Relaxed structures from a DFT study of N on Si's site next to interstitial O in Si (Fd-3m)

They can include metastable forms and reference structures, such as a clean host or a free molecule. Learned potentials proposed many of the starting structures, and made any amorphous part.

A periodic cell (NOSi255, charge +1), relaxed in DD-r2SCAN (8.5% exact exchange):
257
Lattice="-10.8755 10.8755 10.8755 10.8755 -10.8755 10.8755 10.8755 10.8755 -10.8755" pbc="T T T"
Si 10.877 10.868 -10.87
Si 9.511 9.512 -9.511
Si 8.153 10.876 -8.153
Si 6.794 9.516 -6.794
Si 12.231 9.515 -6.796
Si 9.502 12.246 -6.794
Si 5.436 5.438 -5.432
Si 8.154 8.156 -5.435
Si 13.595 8.15 -5.439
Si 5.437 10.878 -5.435
Si 10.867 10.881 -5.437
Si 8.133 13.616 -5.435
Si 9.512 4.082 -4.072
Si 6.801 6.799 -4.07
Si 12.233 6.794 -4.081
Si 4.09 9.518 -4.064
Si 9.515 9.517 -4.077
Si 6.792 12.241 -4.075
Si 4.083 4.108 -4.044
Si 13.591 5.389 -2.765
Si 5.442 2.722 -2.715
Si 10.872 2.741 -2.696
Si 8.163 5.446 -2.706
Si 2.719 5.455 -2.7
Si 5.458 8.16 -2.696
Si 10.878 8.162 -2.715
Si 2.719 10.88 -2.719
Si 8.157 10.878 -2.716
Si 5.429 13.61 -2.729
Si 4.084 1.368 -1.352
Si 9.512 1.365 -1.355
Si 14.952 1.358 -1.36
Si 6.803 4.083 -1.354
Si 17.686 4.052 -1.374
Si 14.985 6.71 -1.444
Si 1.36 9.521 -1.359
Si 4.076 12.246 -1.367
Si 4.066 17.681 -1.37
Si 1.357 20.39 -1.358
Si 12.235 4.113 -1.325
Si 4.084 6.808 -1.343
Si 9.526 6.811 -1.342
Si 6.829 9.521 -1.325
Si 13.634 8.056 -0.122
Si 5.439 0.005 0.002
Si 10.872 0.003 0
Si 2.723 2.719 0.005
Si 8.166 2.735 0.008
Si 13.592 2.721 0.002
Si 19.04 2.703 -0.003
Si 5.446 5.443 0.007
Si 16.332 5.405 -0.019
Si 2.717 8.161 0.005
Si 5.435 10.881 -0.002
Si 10.877 10.87 0.01
Si 2.714 13.618 -0.023
Si 5.43 16.318 -0.009
Si 10.888 5.51 0.062
Si 8.205 8.161 0.057
Si 1.357 12.248 1.347
Si 4.078 -1.356 1.36
Si 1.37 1.349 1.362
Si 6.804 1.37 1.361
Si 12.233 1.362 1.361
Si 17.672 1.358 1.36
Si -1.33 4.043 1.354
Si 4.084 4.084 1.364
Si 9.531 4.101 1.369
Si 14.959 4.076 1.354
Si 1.359 6.788 1.352
Si 6.807 6.806 1.371
Si 12.285 6.901 1.431
Si -1.356 9.512 1.358
Si 4.077 9.519 1.359
Si 9.577 9.548 1.44
Si 6.789 12.243 1.353
Si 4.073 14.96 1.353
Si 1.354 17.673 1.361
Si 5.432 -2.714 2.72
Si 16.311 -2.719 2.721
Si 2.728 0 2.724
Si 8.156 0.005 2.718
Si 13.598 0.001 2.714
Si 0.016 2.7 2.723
Si 5.46 2.742 2.723
Si 10.877 2.726 2.723
Si 16.311 2.721 2.72
Si -2.674 5.389 2.721
Si 2.719 5.438 2.721
Si 13.601 5.445 2.711
Si 8.211 5.495 2.724
Si 0.001 8.15 2.718
Si 5.434 8.159 2.722
Si -2.715 10.874 2.719
Si 2.713 10.876 2.709
Si 8.143 10.888 2.722
Si -0.004 13.595 2.717
Si 5.432 13.595 2.714
Si 2.716 16.314 2.718
Si -0.011 19.024 2.723
Si 11.051 8.372 2.923
Si 9.512 -4.072 4.073
Si 14.953 -4.077 4.083
Si 6.796 -1.355 4.077
Si 12.238 -1.358 4.075
Si 4.09 1.373 4.079
Si 9.515 1.364 4.081
Si 14.951 1.362 4.08
Si 1.36 4.078 4.081
Si 6.83 4.114 4.084
Si 12.237 4.09 4.076
Si -1.358 6.794 4.08
Si 4.076 6.798 4.083
Si 9.589 6.877 4.11
Si 1.357 9.515 4.082
Si 6.795 9.515 4.08
Si -1.36 12.236 4.08
Si 4.075 12.224 4.067
Si 9.557 12.181 4.074
Si 6.819 14.926 4.072
Si 1.356 14.953 4.077
Si -1.379 17.657 4.078
Si 4.085 17.663 4.078
N 12.127 9.603 4.185
Si 10.991 10.712 5.321
Si 10.868 -5.424 5.444
Si 8.159 -2.715 5.432
Si 13.601 -2.714 5.444
Si 5.438 0.003 5.439
Si 10.878 0.003 5.435
Si 2.72 2.72 5.441
Si 8.153 2.721 5.444
Si 13.59 2.726 5.435
Si 0 5.436 5.444
Si 5.435 5.437 5.443
Si 10.87 5.437 5.442
Si 2.714 8.149 5.448
Si -2.724 8.162 5.434
Si 8.144 8.154 5.447
Si -0.002 10.881 5.445
Si 5.431 10.868 5.435
Si -2.724 13.592 5.44
Si 2.714 13.576 5.421
Si 8.186 13.554 5.447
Si -0.007 16.311 5.437
Si 5.452 16.291 5.43
Si 12.203 6.877 6.724
Si 6.809 -4.09 6.781
Si 12.24 -4.072 6.8
Si 4.079 -1.363 6.793
Si 9.518 -1.358 6.794
Si 1.357 1.36 6.797
Si 6.789 1.359 6.807
Si 12.232 1.364 6.798
Si -1.367 4.082 6.801
Si 4.076 4.073 6.806
Si 9.509 4.078 6.804
Si 14.944 4.101 6.781
Si -4.096 6.811 6.786
Si 1.359 6.781 6.816
Si 6.789 6.791 6.807
Si -1.361 9.517 6.798
Si 4.073 9.512 6.801
Si 9.549 9.491 6.764
Si -4.081 12.232 6.795
Si 1.355 12.246 6.811
Si 6.798 12.22 6.792
Si 4.083 14.918 6.767
Si 5.448 -2.733 8.134
Si -2.732 5.446 8.15
Si 13.588 5.495 8.102
Si -5.495 8.161 8.107
Si 8.185 10.874 8.127
Si 5.44 13.579 8.148
Si 8.161 -5.447 8.151
Si 10.881 -2.715 8.154
Si 2.718 -0.002 8.152
Si 8.157 -0.004 8.155
Si -0.003 2.716 8.161
Si 5.423 2.713 8.174
Si 10.869 2.721 8.159
Si 2.714 5.411 8.186
Si 8.148 5.432 8.165
Si -0.003 8.156 8.158
Si 5.432 8.152 8.162
Si 10.865 8.154 8.168
Si -8.16 10.888 8.17
Si -2.723 10.878 8.156
Si 2.715 10.876 8.159
Si 12.241 -6.825 9.493
Si 9.531 -4.09 9.503
Si 1.376 -1.364 9.518
Si 6.804 -1.382 9.509
Si 4.062 1.345 9.536
Si -1.358 1.356 9.518
Si 9.505 1.359 9.524
Si -4.084 4.083 9.51
Si 6.787 4.072 9.526
Si 12.228 4.114 9.482
Si -1.368 6.799 9.511
Si 4.073 6.789 9.526
Si 9.506 6.791 9.524
Si -4.114 9.521 9.484
Si 1.356 9.516 9.518
Si 6.814 9.511 9.498
Si 9.521 12.22 9.515
Si 1.355 4.036 9.56
Si 10.882 -5.46 10.861
Si 8.178 -2.733 10.865
Si 5.444 -0.013 10.869
Si 10.874 0.003 10.875
Si -2.724 2.722 10.87
Si 8.138 2.713 10.889
Si -0.006 5.438 10.876
Si 5.426 5.425 10.887
Si 10.869 5.437 10.878
Si -8.16 8.159 10.878
Si -2.743 8.16 10.855
Si 2.716 8.156 10.877
Si 8.15 8.152 10.881
Si 5.449 10.875 10.864
Si 2.703 2.654 10.957
Si 4.234 -1.617 12.079
Si 6.881 -4.166 12.203
Si -1.394 4.108 12.23
Si 9.506 4.073 12.236
Si -4.095 6.808 12.228
Si 1.354 6.799 12.235
Si 6.787 6.789 12.239
Si -1.374 9.518 12.223
Si 4.085 9.516 12.228
Si 1.256 1.336 12.345
Si 6.776 1.345 12.251
Si 4.06 4.066 12.253
O 3.122 -1.134 13.191
Si 5.559 -2.819 13.554
Si 5.355 2.654 13.609
Si -0.06 2.771 13.615
Si 2.71 5.441 13.603
Si 8.127 5.411 13.598
Si -2.739 5.455 13.594
Si -0.007 8.162 13.587
Si 2.297 -0.038 14.015
Si 4.006 -3.975 14.902
Si 6.795 -1.364 14.936
Si 6.762 -6.763 14.953
Si 6.753 4.036 14.957
Si 1.346 4.093 14.967
Si 3.967 1.336 15.056
Si 2.514 -2.504 16.136
Si 5.375 -5.366 16.299
Si 5.427 -0.006 16.311
Si 2.697 2.772 16.373
Si 3.997 -1.327 17.611
Si 1.363 1.305 17.631
Si -1.355 4.07 17.668
Si -0.01 2.679 19.002

A periodic cell (NOSi255, net moment 1 μB), relaxed in DD-r2SCAN (8.5% exact exchange):
257
Lattice="-10.8755 10.8755 10.8755 10.8755 -10.8755 10.8755 10.8755 10.8755 -10.8755" pbc="T T T"
Si 10.935 8.332 -8.233
Si 9.601 6.904 -6.825
Si 10.889 5.469 -5.46
Si 8.169 8.172 -5.453
Si 5.443 5.442 -5.434
Si 8.113 13.632 -5.425
Si 4.083 4.077 -4.071
Si 9.523 4.103 -4.094
Si 6.809 6.807 -4.088
Si 12.254 6.815 -4.099
Si 9.537 9.533 -4.115
Si 6.789 12.235 -4.076
Si 5.433 2.715 -2.705
Si 10.874 2.735 -2.726
Si 16.321 2.705 -2.706
Si 2.719 5.411 -2.688
Si 8.159 5.444 -2.725
Si 13.611 5.446 -2.726
Si 5.442 8.159 -2.726
Si 10.887 8.171 -2.74
Si 8.171 10.876 -2.734
Si 5.431 13.592 -2.718
Si 9.512 1.369 -1.362
Si 14.95 1.355 -1.354
Si 6.798 4.083 -1.361
Si 12.238 4.088 -1.366
Si 4.08 6.8 -1.362
Si 9.522 6.808 -1.376
Si 6.806 9.517 -1.37
Si 4.073 12.235 -1.359
Si 9.514 12.232 -1.355
Si 6.797 14.947 -1.36
Si 4.09 17.652 -1.382
Si 4.081 1.345 -1.338
Si 1.368 4.03 -1.308
Si 10.869 0.007 0.001
Si 8.142 2.717 0.005
Si 13.59 2.722 -0.001
Si 0.009 5.438 0.006
Si 5.439 5.445 -0.004
Si 10.87 5.443 -0.007
Si 16.318 5.43 0.012
Si 2.719 8.161 -0.003
Si 8.16 8.156 -0.005
Si 5.443 10.876 -0.008
Si 10.876 10.872 0.003
Si 2.714 13.596 -0.001
Si 8.157 13.59 0.003
Si 0.011 16.333 0.016
Si 5.44 16.304 -0.004
Si 0.086 0.019 0.1
Si 2.728 2.658 0.082
Si 9.51 -1.357 1.361
Si 6.773 1.347 1.358
Si 12.229 1.362 1.362
Si 17.66 1.367 1.355
Si 4.076 4.09 1.353
Si 9.505 4.077 1.354
Si 14.946 4.079 1.364
Si 1.364 6.802 1.362
Si 6.796 6.797 1.357
Si 12.227 6.797 1.359
Si -1.346 9.524 1.374
Si 4.083 9.519 1.354
Si 9.514 9.512 1.36
Si 1.349 12.238 1.351
Si 6.796 12.232 1.361
Si -1.355 14.967 1.357
Si 4.074 14.955 1.359
Si 1.378 17.712 1.37
Si 1.446 1.337 1.607
Si 10.872 -2.716 2.722
Si 8.137 -0.007 2.719
Si 13.589 -0.006 2.718
Si 19.018 0.02 2.714
Si 5.298 2.611 2.699
Si 10.864 2.719 2.718
Si 16.303 2.722 2.72
Si -0.037 2.771 2.73
Si 2.712 5.44 2.724
Si 8.105 5.392 2.718
Si 13.585 5.439 2.72
Si 10.857 8.14 2.722
Si 0.009 8.163 2.726
Si 5.438 8.158 2.718
Si -2.72 10.883 2.72
Si 2.722 10.88 2.712
Si 8.158 10.872 2.722
Si -0.002 13.599 2.717
Si 5.44 13.593 2.721
Si 2.724 16.318 2.728
Si -2.667 16.37 2.721
N 2.299 0.481 2.95
Si 1.359 -0.815 3.747
Si 3.699 1.234 3.894
Si 9.513 -4.077 4.081
Si 14.954 -4.079 4.082
Si 6.767 -1.366 4.075
Si 12.231 -1.364 4.087
Si 17.67 -1.352 4.072
Si -1.422 1.429 4.077
Si 9.5 1.354 4.073
Si 14.948 1.355 4.075
Si 6.711 3.999 4.06
Si 1.324 4.114 4.094
Si 12.224 4.078 4.079
Si 17.648 4.1 4.076
Si -1.367 6.814 4.079
Si 4.076 6.798 4.076
Si 9.483 6.768 4.075
Si 14.942 6.804 4.078
Si 1.369 9.522 4.077
Si 6.798 9.514 4.082
Si 12.231 9.504 4.077
Si -1.361 12.242 4.079
Si 4.084 12.234 4.083
Si -4.047 14.991 4.075
Si 1.362 14.956 4.076
Si 4.182 17.556 4.1
O 2.505 -1.69 4.466
Si 5.267 -0.028 5.315
Si 10.876 -5.438 5.443
Si 8.145 -2.715 5.437
Si 13.591 -2.729 5.449
Si 10.866 0.002 5.436
Si 16.309 0 5.436
Si -0.037 0.096 5.407
Si 2.675 2.719 5.416
Si 8.119 2.7 5.424
Si 13.587 2.714 5.432
Si 5.427 5.423 5.428
Si 10.859 5.432 5.44
Si 16.297 5.449 5.437
Si -2.724 8.168 5.437
Si 2.721 8.16 5.437
Si 8.154 8.151 5.442
Si 13.587 8.155 5.442
Si -5.44 10.884 5.441
Si 0.005 10.881 5.431
Si -2.716 13.608 5.438
Si 2.721 13.595 5.439
Si 2.973 -2.83 5.548
Si -0.019 5.467 5.454
Si 5.45 10.877 5.45
Si 6.694 1.332 6.705
Si 9.533 -6.808 6.808
Si 6.825 -4.093 6.813
Si 12.235 -4.095 6.817
Si 9.506 -1.358 6.793
Si 14.951 -1.359 6.797
Si 1.346 1.377 6.808
Si 12.226 1.362 6.797
Si -1.365 4.085 6.805
Si 4.065 4.063 6.775
Si 9.49 4.065 6.786
Si 14.949 4.07 6.788
Si -4.077 6.797 6.79
Si 1.359 6.809 6.803
Si 6.792 6.786 6.79
Si 12.226 6.795 6.801
Si -6.798 9.517 6.798
Si -1.351 9.52 6.789
Si 4.075 9.519 6.795
Si 9.521 9.509 6.806
Si -4.078 12.243 6.8
Si 1.357 12.24 6.798
Si 6.824 12.226 6.822
Si 4.091 14.935 6.807
Si 4.175 -1.387 6.906
Si 8.105 0.005 8.107
Si 5.423 2.708 8.134
Si 2.715 5.429 8.145
Si 13.591 5.425 8.144
Si -5.433 8.153 8.147
Si 5.429 8.152 8.144
Si -2.706 10.88 8.144
Si 10.891 -8.165 8.17
Si 8.178 -5.449 8.169
Si 5.516 -2.742 8.232
Si 10.872 -2.715 8.155
Si 2.717 -0.011 8.152
Si 13.59 0.002 8.155
Si -0.005 2.726 8.174
Si 10.862 2.724 8.153
Si -2.723 5.441 8.162
Si 8.153 5.435 8.155
Si 0 8.164 8.16
Si 10.88 8.162 8.173
Si -8.152 10.872 8.167
Si 2.715 10.878 8.157
Si 8.194 10.873 8.194
Si 6.803 -6.802 9.52
Si 4.088 -4.084 9.531
Si 9.53 -4.079 9.523
Si 1.36 -1.36 9.518
Si 12.23 -1.356 9.514
Si 4.074 1.356 9.509
Si 9.483 1.362 9.485
Si 1.363 4.081 9.522
Si 6.788 4.07 9.501
Si 12.228 4.085 9.518
Si -1.354 6.795 9.516
Si 4.076 6.792 9.508
Si 9.515 6.796 9.518
Si -9.507 9.523 9.54
Si -4.056 9.503 9.494
Si 1.356 9.522 9.52
Si 6.784 9.516 9.501
Si 9.576 -9.516 9.572
Si 6.841 -1.354 9.555
Si -8.136 8.136 10.849
Si 8.162 -8.157 10.88
Si 2.719 -2.719 10.879
Si 8.186 -2.72 10.901
Si 5.441 0.005 10.877
Si 10.857 0.007 10.858
Si 2.724 2.717 10.877
Si 8.154 2.728 10.87
Si 0.005 5.438 10.879
Si 5.438 5.434 10.87
Si -2.712 8.15 10.874
Si 2.716 8.153 10.871
Si 8.132 8.158 10.85
Si -5.411 10.85 10.856
Si 5.432 10.871 10.875
Si -6.685 9.397 12.149
Si 9.497 -6.771 12.228
Si 6.794 -4.069 12.239
Si 4.079 -1.355 12.235
Si 1.366 1.355 12.235
Si 6.798 1.37 12.235
Si -1.344 4.065 12.233
Si 4.081 4.081 12.235
Si -4.055 6.768 12.227
Si 1.358 6.8 12.239
Si 6.8 6.8 12.231
Si 4.074 9.51 12.234
Si 9.469 9.544 12.185
Si 8.146 -5.423 13.601
Si 5.433 -2.713 13.597
Si 2.722 0 13.598
Si 0.011 2.71 13.597
Si 5.456 2.741 13.598
Si -2.697 5.417 13.595
Si 2.72 5.439 13.596
Si -5.409 8.101 13.603
Si 5.437 8.155 13.593
Si 6.792 -1.35 14.955
Si -1.339 1.339 14.956
Si 4.086 1.372 14.953
Si -4.028 4.031 14.956
Si 1.361 4.079 14.957
Si 0.012 -0.013 16.321
Si -2.684 2.688 16.326
Si 2.722 2.721 16.318
Si -5.359 5.359 16.342
Si 1.369 1.353 17.679

A periodic cell (NOSi255, charge -1), relaxed in DD-r2SCAN (8.5% exact exchange):
257
Lattice="-10.8755 10.8755 10.8755 10.8755 -10.8755 10.8755 10.8755 10.8755 -10.8755" pbc="T T T"
Si 10.948 8.335 -8.226
Si 9.605 6.908 -6.827
Si 10.89 5.47 -5.46
Si 8.167 8.17 -5.452
Si 5.441 5.438 -5.432
Si 8.104 13.638 -5.422
Si 4.085 4.07 -4.066
Si 9.525 4.104 -4.096
Si 6.807 6.804 -4.088
Si 12.257 6.817 -4.101
Si 9.518 9.532 -4.1
Si 6.783 12.236 -4.073
Si 5.431 2.704 -2.698
Si 10.873 2.734 -2.727
Si 16.319 2.711 -2.713
Si 2.717 5.403 -2.684
Si 8.157 5.441 -2.724
Si 13.61 5.447 -2.728
Si 5.439 8.156 -2.724
Si 10.885 8.17 -2.74
Si 8.159 10.877 -2.723
Si 5.428 13.594 -2.717
Si 9.511 1.368 -1.366
Si 14.95 1.358 -1.358
Si 6.798 4.077 -1.361
Si 12.238 4.088 -1.367
Si 4.079 6.794 -1.36
Si 9.521 6.807 -1.376
Si 6.797 9.517 -1.363
Si 4.07 12.238 -1.357
Si 9.512 12.233 -1.353
Si 6.795 14.95 -1.359
Si 4.08 17.668 -1.369
Si 4.102 1.323 -1.319
Si 1.374 4.017 -1.299
Si 10.866 0.006 0.001
Si 8.136 2.706 0.007
Si 13.589 2.722 -0.002
Si 0.01 5.433 0.004
Si 5.437 5.435 -0.002
Si 10.867 5.44 -0.006
Si 16.318 5.43 0.011
Si 2.718 8.159 -0.003
Si 8.157 8.153 -0.003
Si 5.438 10.877 -0.004
Si 10.875 10.871 0.003
Si 2.714 13.603 0
Si 8.156 13.592 0.003
Si 0.025 16.348 0.019
Si 0.097 0.016 0.104
Si 2.731 2.635 0.092
Si 6.756 1.325 1.335
Si 1.351 12.241 1.35
Si 9.503 -1.358 1.359
Si 4.063 -1.296 1.419
Si 12.228 1.361 1.361
Si 17.659 1.367 1.353
Si 4.074 4.078 1.357
Si 9.502 4.072 1.351
Si 14.945 4.079 1.363
Si 1.364 6.798 1.362
Si 6.794 6.791 1.357
Si 12.226 6.796 1.358
Si -1.344 9.524 1.374
Si 4.082 9.517 1.356
Si 9.512 9.512 1.36
Si 6.794 12.236 1.362
Si -1.347 14.976 1.354
Si 4.075 14.966 1.358
Si 1.403 17.741 1.352
Si 1.423 1.345 1.625
Si 10.868 -2.715 2.72
Si 8.125 -0.008 2.715
Si 13.588 -0.008 2.718
Si 19.017 0.02 2.714
Si 5.291 2.586 2.695
Si 10.862 2.718 2.718
Si 16.302 2.721 2.719
Si -0.054 2.783 2.731
Si 2.71 5.434 2.724
Si 8.103 5.385 2.72
Si 13.584 5.44 2.721
Si 10.855 8.139 2.723
Si 0.011 8.162 2.725
Si 5.438 8.155 2.719
Si -2.719 10.884 2.72
Si 2.723 10.882 2.71
Si 8.156 10.873 2.722
Si 0 13.604 2.716
Si 5.438 13.6 2.72
Si 2.724 16.335 2.724
Si -2.665 16.371 2.722
N 2.186 0.571 3.053
Si 1.32 -0.794 3.782
Si 3.685 1.218 3.889
Si 9.511 -4.079 4.08
Si 14.954 -4.08 4.083
Si 6.751 -1.383 4.053
Si 12.229 -1.366 4.087
Si 17.669 -1.352 4.072
Si 9.495 1.35 4.067
Si -1.436 1.439 4.079
Si 14.946 1.354 4.074
Si 6.703 3.985 4.052
Si 1.322 4.11 4.097
Si 12.223 4.077 4.079
Si 17.641 4.104 4.076
Si -1.368 6.815 4.079
Si 4.076 6.793 4.076
Si 9.482 6.765 4.075
Si 14.939 6.808 4.079
Si 1.373 9.521 4.074
Si 6.799 9.513 4.083
Si 12.229 9.505 4.079
Si -1.358 12.245 4.077
Si 4.085 12.238 4.082
Si -4.045 14.991 4.075
Si 1.367 14.964 4.07
O 2.471 -1.633 4.533
Si 5.265 -0.033 5.302
Si 10.875 -5.438 5.442
Si 8.139 -2.71 5.426
Si 13.59 -2.731 5.45
Si 10.864 0.003 5.434
Si 16.307 -0.001 5.436
Si -0.076 0.102 5.426
Si 2.678 2.712 5.413
Si 8.118 2.697 5.422
Si 13.587 2.714 5.431
Si 5.427 5.415 5.425
Si 10.86 5.433 5.442
Si 16.293 5.451 5.438
Si -2.723 8.169 5.436
Si 2.723 8.159 5.436
Si 8.157 8.151 5.444
Si 13.586 8.159 5.446
Si -5.441 10.883 5.445
Si 0.011 10.881 5.425
Si 5.45 10.878 5.449
Si -2.716 13.607 5.439
Si 2.721 13.6 5.435
Si 2.972 -2.82 5.544
Si -0.018 5.467 5.453
Si 6.691 1.325 6.697
Si 9.535 -6.81 6.809
Si 6.825 -4.091 6.807
Si 12.236 -4.099 6.819
Si 9.503 -1.36 6.788
Si 14.949 -1.36 6.798
Si 1.34 1.375 6.804
Si 12.225 1.362 6.796
Si -1.366 4.086 6.805
Si 4.059 4.061 6.775
Si 9.489 4.064 6.784
Si 14.945 4.072 6.789
Si -4.079 6.798 6.79
Si 1.359 6.809 6.804
Si 6.791 6.782 6.787
Si 12.226 6.795 6.805
Si -6.798 9.516 6.806
Si -1.344 9.523 6.782
Si 4.076 9.519 6.795
Si 9.527 9.507 6.811
Si -4.075 12.242 6.801
Si 1.359 12.242 6.794
Si 6.825 12.227 6.821
Si 4.093 14.945 6.798
Si 4.183 -1.388 6.906
Si 2.716 -0.013 8.147
Si 8.105 0.007 8.105
Si 5.424 2.706 8.129
Si 2.715 5.43 8.146
Si 13.598 5.432 8.149
Si 5.432 8.151 8.143
Si -2.699 10.875 8.136
Si 10.892 -8.168 8.172
Si 8.177 -5.448 8.165
Si 5.521 -2.742 8.233
Si 10.87 -2.715 8.152
Si 13.588 0.003 8.155
Si -0.005 2.724 8.174
Si 10.864 2.727 8.154
Si -2.723 5.442 8.161
Si 8.156 5.436 8.156
Si -5.429 8.15 8.152
Si 0 8.164 8.158
Si 10.892 8.167 8.183
Si -8.15 10.872 8.18
Si 2.714 10.879 8.155
Si 8.196 10.875 8.195
Si 6.803 -6.802 9.518
Si 4.089 -4.083 9.53
Si 9.532 -4.082 9.521
Si 1.36 -1.36 9.516
Si 12.229 -1.357 9.514
Si 4.073 1.355 9.505
Si 9.484 1.363 9.484
Si 1.362 4.081 9.522
Si 6.789 4.068 9.498
Si 12.229 4.092 9.517
Si -1.354 6.797 9.517
Si 4.076 6.792 9.509
Si 9.52 6.798 9.518
Si -4.05 9.511 9.487
Si 1.355 9.523 9.52
Si 6.787 9.515 9.501
Si 9.581 -9.521 9.577
Si 6.845 -1.353 9.555
Si -9.484 9.508 9.563
Si 8.162 -8.157 10.878
Si 2.719 -2.719 10.878
Si 8.189 -2.72 10.901
Si 5.442 0.006 10.875
Si 10.858 0.008 10.857
Si 2.725 2.716 10.875
Si 8.159 2.733 10.87
Si -5.433 5.438 10.868
Si 0.005 5.437 10.878
Si 5.44 5.434 10.869
Si -2.716 8.148 10.868
Si -8.059 8.19 10.895
Si 2.715 8.153 10.87
Si 8.138 8.16 10.853
Si -5.428 10.783 10.871
Si 5.431 10.872 10.871
Si 9.486 -6.762 12.229
Si 6.79 -4.064 12.239
Si 4.078 -1.353 12.234
Si 1.367 1.353 12.235
Si 6.801 1.372 12.234
Si -1.344 4.064 12.235
Si 4.081 4.081 12.234
Si -4.061 6.777 12.233
Si 1.357 6.8 12.239
Si 6.802 6.8 12.23
Si 4.074 9.511 12.232
Si 9.477 9.545 12.19
Si -5.441 8.144 13.528
Si 8.138 -5.416 13.601
Si 5.43 -2.709 13.598
Si 2.721 0 13.599
Si 0.012 2.708 13.596
Si 5.456 2.741 13.599
Si -2.699 5.421 13.587
Si 2.719 5.438 13.596
Si 5.436 8.154 13.593
Si -6.687 6.721 14.945
Si 6.791 -1.348 14.956
Si -1.341 1.342 14.957
Si 4.087 1.371 14.955
Si -4.032 4.042 14.954
Si 1.362 4.077 14.958
Si 0.01 -0.011 16.323
Si -2.689 2.694 16.324
Si 2.721 2.719 16.32
Si -5.373 5.383 16.325
Si 1.373 1.349 17.684
